Relaxed point defects in Mn2Fe7 (P-3m1)

Each is one defect in a periodic cell, named by the atoms that it adds and removes. Nearby atoms may have rearranged, and its site needn't be the most stable one. Unless it was free, the lattice is the bulk crystal's, which may come from another functional.

One Mn vacancy (Fe63Mn17, net moment 232.2 μB), relaxed in r2SCAN:
80
Lattice="6.2081 -3.5842 -7.5879 0 7.1685 -7.5879 6.2081 3.5842 7.5879" pbc="T T T"
Fe 6.208 4.348 -12.952
Fe 6.208 1.205 -11.854
Fe 4.056 4.732 -11.793
Fe 8.359 4.732 -11.793
Fe 6.208 3.53 -10.427
Mn 6.208 1.123 -9.292
Mn 4.19 4.809 -9.299
Mn 8.226 4.809 -9.299
Fe 4.141 2.417 -8.39
Fe 8.275 2.417 -8.39
Fe 2.094 5.963 -8.39
Fe 6.208 5.976 -8.404
Fe 10.322 5.963 -8.39
Fe 6.208 -1.195 -7.771
Fe 6.208 3.611 -7.614
Fe 6.208 1.194 -6.789
Fe 4.09 4.752 -6.743
Fe 8.326 4.752 -6.743
Mn 6.208 5.974 -5.888
Mn 4.123 2.227 -5.809
Mn 8.293 2.227 -5.809
Mn 1.92 6.042 -5.809
Mn 10.496 6.042 -5.809
Fe 4.798 -0.381 -5.362
Fe 7.618 -0.381 -5.362
Fe 6.208 3.586 -5.079
Fe 4.14 7.168 -5.079
Fe 8.276 7.168 -5.079
Fe 2.092 3.598 -5.019
Fe 10.324 3.598 -5.019
Fe 2.077 1.19 -4.266
Fe 10.338 1.19 -4.266
Fe 4.16 4.792 -4.283
Fe 8.256 4.792 -4.283
Fe 6.208 8.34 -4.284
Fe 6.208 1.29 -4.207
Fe 6.208 -1.195 -3.327
Fe 4.142 2.453 -3.273
Fe 8.274 2.453 -3.273
Fe 2.125 5.946 -3.273
Fe 10.291 5.946 -3.273
Fe 6.208 5.975 -3.317
Fe 4.092 0.028 -2.839
Fe 8.324 0.028 -2.839
Fe 2.093 3.598 -2.586
Fe 6.208 3.586 -2.588
Fe 10.323 3.598 -2.586
Fe 4.139 7.169 -2.588
Fe 8.277 7.169 -2.588
Mn 6.208 1.137 -1.712
Mn 2.007 1.231 -1.704
Mn 10.409 1.231 -1.704
Mn 4.138 4.78 -1.732
Mn 8.277 4.78 -1.732
Mn 6.208 8.364 -1.732
Fe 4.161 2.374 -0.802
Fe 8.255 2.374 -0.802
Fe 6.208 5.974 -0.815
Fe 2.163 3.638 -0.092
Fe 10.253 3.638 -0.092
Fe 6.208 10.645 -0.094
Fe 4.161 -0.012 -0.024
Fe 8.255 -0.012 -0.024
Fe 6.208 3.603 -0.01
Fe 4.154 7.16 -0.009
Fe 8.261 7.16 -0.009
Fe 2.068 1.196 0.799
Fe 10.348 1.196 0.799
Fe 6.208 1.251 0.845
Fe 4.19 4.809 0.782
Fe 8.226 4.809 0.782
Fe 6.208 8.305 0.782
Mn 4.005 2.485 1.778
Mn 8.411 2.485 1.778
Mn 6.208 5.975 1.774
Fe 6.208 3.559 2.568
Fe 4.191 2.356 4.314
Fe 8.225 2.356 4.314
Fe 6.208 5.974 4.313
Fe 6.208 3.557 5.001

One Fe vacancy (Fe62Mn18, net moment 232.8 μB), relaxed in r2SCAN:
80
Lattice="6.2081 -3.5842 -7.5879 0 7.1685 -7.5879 6.2081 3.5842 7.5879" pbc="T T T"
Fe 6.208 1.21 -11.865
Fe 4.151 4.772 -11.865
Fe 8.265 4.772 -11.865
Fe 6.208 3.584 -10.735
Mn 6.208 1.307 -9.326
Mn 4.236 4.723 -9.326
Mn 8.181 4.723 -9.326
Fe 4.107 2.371 -8.378
Fe 8.309 2.371 -8.378
Fe 6.208 6.011 -8.378
Fe 6.208 -1.152 -8.341
Fe 2.107 5.952 -8.341
Fe 10.31 5.952 -8.341
Fe 6.208 3.584 -7.538
Fe 6.208 1.095 -6.756
Fe 4.052 4.829 -6.756
Fe 8.364 4.829 -6.756
Mn 4.154 2.398 -5.858
Mn 8.262 2.398 -5.858
Mn 6.208 5.956 -5.858
Mn 6.208 -1.601 -5.752
Mn 1.718 6.177 -5.752
Mn 10.698 6.177 -5.752
Fe 4.199 -0.032 -5.054
Fe 8.217 -0.032 -5.054
Fe 2.072 3.653 -5.054
Fe 10.344 3.653 -5.054
Fe 4.08 7.132 -5.054
Fe 8.336 7.132 -5.054
Fe 6.208 3.584 -5.023
Fe 2.079 1.2 -4.301
Fe 6.208 1.223 -4.272
Fe 10.337 1.2 -4.301
Fe 4.163 4.765 -4.272
Fe 8.253 4.765 -4.272
Fe 6.208 8.352 -4.301
Fe 6.208 -1.099 -3.266
Fe 4.13 2.384 -3.295
Fe 8.286 2.384 -3.295
Fe 2.152 5.926 -3.266
Fe 10.264 5.926 -3.266
Fe 6.208 5.984 -3.295
Fe 4.124 -0.001 -2.584
Fe 8.292 -0.001 -2.584
Fe 2.061 3.572 -2.584
Fe 6.208 3.584 -2.585
Fe 10.356 3.572 -2.584
Fe 4.145 7.182 -2.584
Fe 8.271 7.182 -2.584
Mn 2.051 1.184 -1.757
Mn 10.365 1.184 -1.757
Mn 6.208 8.384 -1.757
Mn 6.208 1.201 -1.732
Mn 4.144 4.776 -1.732
Mn 8.272 4.776 -1.732
Fe 4.135 2.388 -0.815
Fe 8.281 2.388 -0.815
Fe 6.208 5.978 -0.815
Fe 4.172 0.016 -0.022
Fe 8.244 0.016 -0.022
Fe 2.1 3.605 -0.022
Fe 6.208 3.584 0.01
Fe 10.316 3.605 -0.022
Fe 4.136 7.132 -0.022
Fe 8.28 7.132 -0.022
Fe 2.161 1.248 0.747
Fe 10.255 1.248 0.747
Fe 6.208 8.258 0.747
Fe 6.208 1.193 0.814
Fe 4.137 4.78 0.814
Fe 8.279 4.78 0.814
Mn 4.165 2.405 1.752
Mn 8.251 2.405 1.752
Mn 6.208 5.943 1.752
Fe 6.208 3.584 2.606
Fe 4.145 2.393 4.298
Fe 8.271 2.393 4.298
Fe 6.208 5.966 4.298
Fe 6.208 3.584 5.028
Fe 6.208 3.584 7.571
